Relaxed structures: Mo2C on InP(110)

The contact is strained to fit the semiconductor's face, in one or more orientations, and the learned potential PET-MAD chose the terminations. DFT then relaxed each cell, with the semiconductor's middle held.

A periodic cell with two interfaces (C30In52Mo72P56), relaxed in r2SCAN:
210
Lattice="0 5.9036 0 -16.6979 0 0 -2.5365 -1.7644 41.1172" pbc="T T T"
In -16.698 0 1.044
In -12.524 0 1.044
In -8.349 0 1.044
In -4.174 0 1.044
P -14.611 1.476 1.044
P -10.436 1.476 1.044
P -6.262 1.476 1.044
P -2.087 1.476 1.044
In -14.611 2.952 3.131
In -10.436 2.952 3.131
In -6.262 2.952 3.131
In -2.087 2.952 3.131
P -16.698 4.428 3.131
P -12.524 4.428 3.131
P -8.349 4.428 3.131
P -4.175 4.428 3.131
In -16.698 0 5.218
In -12.524 0 5.218
In -8.349 0 5.218
In -4.175 0 5.218
P -14.611 1.476 5.218
P -10.436 1.476 5.218
P -6.262 1.476 5.218
P -2.087 1.476 5.218
In -14.599 2.967 7.302
In -6.281 2.963 7.318
In -2.068 2.95 7.321
P -16.693 4.441 7.294
P -12.496 4.402 7.291
P -8.363 4.428 7.31
P -4.16 4.404 7.26
In -10.412 2.908 7.353
In -4.114 0.071 9.249
In -16.734 0.081 9.324
In -12.489 -0.013 9.352
P -14.584 1.445 9.366
P -6.26 1.394 9.351
In -8.348 -0.074 9.455
P -10.419 1.435 9.475
P -2.08 1.593 9.495
P -16.616 4.482 11.347
P -4.289 4.488 11.256
In -14.547 3.004 11.356
P -8.336 4.1 11.357
P -12.459 4.436 11.432
In -6.164 2.72 11.516
In -10.505 2.734 11.717
In -2.109 3.12 11.683
In -4.75 -0.3 13.462
In -16.176 -0.229 13.534
In -8.121 4.662 13.753
In -13.085 5.147 13.78
P -7.479 1.288 13.905
P -14.415 2.57 13.945
P -1.966 1.263 13.97
P -4.901 2.587 14.051
P -2.071 4.135 14.177
P -10.681 2.028 14.254
Mo -12.54 2.858 15.633
Mo -3.819 1.158 15.712
Mo -3.914 4.048 15.732
Mo -1.152 -0.279 15.82
Mo -9.126 0.905 15.754
Mo -14.924 1.079 15.828
Mo -6.618 2.599 15.761
Mo -1.242 2.639 15.817
Mo -9.742 3.828 15.776
Mo -15.162 4.106 15.764
Mo -6.518 -0.164 15.87
Mo -11.828 0.22 15.948
C -8.548 2.59 16.902
C -11.427 4.195 16.866
C -14.174 2.732 16.983
C -2.976 2.652 16.962
C -16.885 4.122 16.959
C -5.749 4.129 16.952
Mo -7.49 1.114 18.041
Mo -13.149 1.213 18.015
Mo -7.609 4.089 18.044
Mo -10.325 -0.288 18.091
Mo -4.78 -0.296 18.076
Mo -15.896 -0.22 18.056
Mo -2.03 1.149 18.118
Mo -15.938 2.704 18.135
Mo -10.426 2.679 18.124
Mo -4.792 2.65 18.098
Mo -2.02 4.135 18.139
Mo -13.119 4.176 18.077
C -14.087 -0.253 19.245
C -8.493 -0.303 19.256
C -2.948 -0.282 19.293
C -16.867 1.176 19.261
C -11.292 1.168 19.275
C -5.722 1.151 19.27
Mo -17.799 -0.27 20.45
Mo -12.28 -0.254 20.426
Mo -6.71 -0.283 20.445
Mo -9.463 1.14 20.445
Mo -3.923 1.167 20.446
Mo -17.83 2.683 20.406
Mo -12.262 2.698 20.384
Mo -6.693 2.663 20.395
Mo -15.062 4.118 20.386
Mo -9.509 4.078 20.381
Mo -3.912 4.116 20.417
Mo -15.051 1.158 20.465
C -14.089 2.689 21.573
C -8.526 2.663 21.575
C -2.955 2.676 21.59
C -16.859 4.125 21.595
C -11.306 4.127 21.571
C -5.749 4.101 21.586
Mo -15.878 -0.267 22.738
Mo -10.321 -0.28 22.74
Mo -4.77 -0.284 22.727
Mo -13.103 1.181 22.735
Mo -7.537 1.154 22.733
Mo -1.992 1.176 22.744
Mo -15.903 2.695 22.78
Mo -10.346 2.692 22.787
Mo -4.78 2.666 22.762
Mo -13.119 4.12 22.756
Mo -7.57 4.091 22.776
Mo -1.981 4.11 22.773
C -14.068 -0.274 23.912
C -8.509 -0.278 23.917
C -2.943 -0.268 23.923
C -11.283 1.143 23.934
C -16.85 1.161 23.915
C -5.733 1.157 23.923
Mo -17.796 2.672 25.036
Mo -3.891 4.119 25.037
Mo -17.812 -0.279 25.088
Mo -12.288 -0.288 25.105
Mo -6.693 -0.293 25.092
Mo -15.021 1.179 25.086
Mo -9.459 1.178 25.094
Mo -3.934 1.164 25.097
Mo -12.228 2.661 25.059
Mo -6.714 2.656 25.071
Mo -15.049 4.134 25.066
Mo -9.452 4.111 25.057
C -2.955 2.664 26.219
C -5.731 4.097 26.249
C -8.489 2.641 26.333
C -14.087 2.695 26.271
C -11.302 4.133 26.25
C -16.842 4.156 26.29
Mo -4.713 -0.268 27.306
Mo -13.102 1.125 27.292
Mo -15.985 2.579 27.319
Mo -10.405 2.585 27.304
Mo -7.603 4.223 27.34
Mo -2.047 4.204 27.272
Mo -10.241 -0.325 27.402
Mo -7.423 1.156 27.448
Mo -1.949 1.173 27.363
Mo -4.77 2.64 27.414
Mo -13.123 4.152 27.409
Mo -15.763 -0.294 27.454
P -16.91 1.09 29.037
P -11.354 1.134 28.986
P -2.961 -0.255 29.062
P -8.528 -0.165 29.137
P -5.58 0.994 29.097
P -13.924 -0.094 29.161
In -2.862 2.988 29.567
In -15.009 3.484 29.632
In -11.214 4.007 29.636
In -6.407 3.629 29.662
In -12.868 1.063 31.515
In -8.807 1.138 31.502
In -4.758 1.021 31.682
In -17.087 1.15 31.657
P -10.865 2.737 31.8
P -2.606 2.42 31.938
P -14.961 2.573 31.912
P -6.751 2.639 31.915
P -4.663 -0.354 33.823
P -17.127 -0.322 33.765
P -12.926 -0.251 33.763
P -8.83 -0.199 33.751
In -2.544 4.143 33.81
In -14.995 4.187 33.859
In -10.86 4.18 33.869
In -6.804 4.194 33.891
In -17.147 1.187 35.899
In -12.973 1.187 35.899
In -8.798 1.187 35.899
In -4.624 1.187 35.899
P -15.06 2.663 35.899
P -10.885 2.663 35.899
P -6.711 2.663 35.899
P -2.536 2.663 35.899
P -17.147 -0.289 37.986
P -12.973 -0.289 37.986
P -8.798 -0.289 37.986
P -4.624 -0.289 37.986
In -15.06 4.139 37.986
In -10.885 4.139 37.986
In -6.711 4.139 37.986
In -2.536 4.139 37.986
In -17.147 1.187 40.074
In -12.973 1.187 40.074
In -8.798 1.187 40.074
In -4.624 1.187 40.074
P -15.06 2.663 40.074
P -10.885 2.663 40.074
P -6.711 2.663 40.074
P -2.536 2.663 40.074

A periodic cell with two interfaces (C24In35Mo56P38), relaxed in r2SCAN:
153
Lattice="4.1745 5.9036 0 -8.349 5.9036 0 1.648 -5.0407 37.7539" pbc="T T T"
In 0 0 1.044
P -2.087 1.476 1.044
In -4.174 5.904 1.044
In 0 5.904 1.044
P -6.262 7.379 1.044
P -2.087 7.379 1.044
In -2.087 2.952 3.131
In 2.087 2.952 3.131
P -4.174 4.428 3.131
P 0 4.428 3.131
In -2.087 8.855 3.131
P -4.174 10.331 3.131
In 0 0 5.218
P -2.087 1.476 5.218
In -4.175 5.904 5.218
In 0 5.904 5.218
P -6.262 7.38 5.218
P -2.087 7.38 5.218
P 0.017 4.25 7.151
In -2.035 9.061 7.171
In 2.16 2.891 7.329
P -4.052 4.493 7.337
In -2.085 2.828 7.392
P 4.176 4.516 7.365
P -1.823 7.455 9.115
In 0.021 5.577 9.27
In -3.992 5.998 9.409
P -2.229 1.408 9.509
In -0.093 -0.052 9.599
In 2.137 1.944 10.023
P -1.966 4.537 10.983
P -1.056 8.044 11.047
In -3.991 9.416 11.413
Mo -2.862 2.302 11.811
P -4.804 5.407 11.921
P -0.401 2.109 12.028
P 0.715 5.722 11.959
Mo 1.213 0.224 12.322
Mo -2.613 6.652 12.299
Mo 1.636 3.53 12.359
Mo -5.763 3.417 13.03
Mo -0.973 4.318 13.168
Mo -1.595 0.373 13.36
Mo -4.99 7.326 13.365
C -4.009 2.947 14.046
C -1.89 5.928 14.148
Mo -0.091 6.888 14.078
C 0.266 0.046 14.23
Mo 4.09 3.987 14.195
Mo -3.692 4.935 14.215
Mo 0.507 2.059 14.329
C 2.297 3.014 14.272
C -6.638 3.58 15.102
C -2.491 0.649 15.184
Mo -2.3 2.665 15.23
C -0.491 3.628 15.213
C -4.578 6.556 15.221
Mo -2.765 7.488 15.205
Mo 1.333 4.529 15.283
Mo -6.375 5.559 15.281
Mo -0.675 0.216 16.21
Mo 2.793 2.241 16.198
Mo -4.859 3.187 16.169
Mo -1.402 5.195 16.17
Mo 0.708 -2.211 17.057
Mo -3.455 0.76 17.069
Mo -0.012 2.722 17.115
Mo -4.156 5.685 17.094
Mo 1.536 0.338 18.047
Mo -2.646 3.314 18.003
Mo 2.132 4.351 18.038
Mo -2.061 7.324 18.022
C -0.237 -0.644 18.093
C -4.425 2.322 18.075
C 1.8 2.343 18.076
C -2.373 5.311 18.109
C -0.878 2.931 19.044
C 1.165 5.911 19.018
Mo -1.202 0.919 19.071
Mo 3.589 1.966 19.086
Mo -5.353 3.863 19.098
Mo -0.613 4.933 19.114
C -5.011 5.869 19.053
C -2.981 8.859 19.05
Mo 0.225 -1.388 20.041
Mo -3.971 1.563 20.047
Mo 0.932 2.545 20.013
Mo -3.218 5.502 20.106
Mo 2.356 0.069 20.93
Mo -1.839 3.057 20.935
Mo 1.616 5.053 20.917
Mo -2.582 7.967 20.964
Mo -0.459 0.787 21.819
C -0.765 -1.244 21.926
C 1.384 1.625 21.887
C -4.955 1.699 21.94
Mo 3.183 2.633 21.896
Mo -4.588 3.712 21.904
Mo -1.034 5.589 21.904
C -2.791 4.593 22.085
Mo 0.454 3.269 22.806
Mo 1.033 -1.668 22.925
Mo -3.111 1.375 22.906
C -5.54 5.215 22.935
C 0.773 5.282 22.895
C -1.323 2.336 22.964
Mo -3.772 6.165 23.032
C -3.512 8.165 23.078
Mo 1.828 0.953 23.794
Mo -5.784 1.846 23.846
Mo -1.599 -1.018 23.856
Mo -2.328 3.816 24.083
Mo -0.307 5.48 24.648
Mo -0.582 1.344 24.676
Mo -5.185 4.237 24.83
Mo 3.892 2.682 25.045
P 1.44 3.06 25.061
P 0.598 -0.88 25.186
P -3.855 2.186 25.31
In -2.882 6.093 25.903
P -0.587 3.392 26.05
In -2.367 0.357 26.508
In 2.624 0.713 26.685
In -0.329 -2.322 27.984
In -4.665 3.811 28.051
P -2.615 5.378 28.386
P 1.6 -0.594 28.546
P -2.42 -0.831 28.65
In -0.527 3.961 28.561
P -4.616 2.392 30.317
P 3.764 2.414 30.382
In -2.556 0.903 30.5
In 1.698 0.936 30.535
P -0.456 2.322 30.483
In -2.538 6.827 30.481
In -0.439 -2.089 32.536
P -2.526 -0.613 32.536
P 1.648 -0.613 32.536
In -4.614 3.815 32.536
In -0.439 3.815 32.536
P -2.526 5.291 32.536
In -2.526 0.863 34.623
In 1.648 0.863 34.623
P -4.614 2.339 34.623
P -0.439 2.339 34.623
P 3.735 2.339 34.623
In -2.526 6.766 34.623
In -0.439 -2.089 36.71
P -2.526 -0.613 36.71
P 1.648 -0.613 36.71
In -4.614 3.815 36.71
In -0.439 3.815 36.71
P -2.526 5.291 36.71
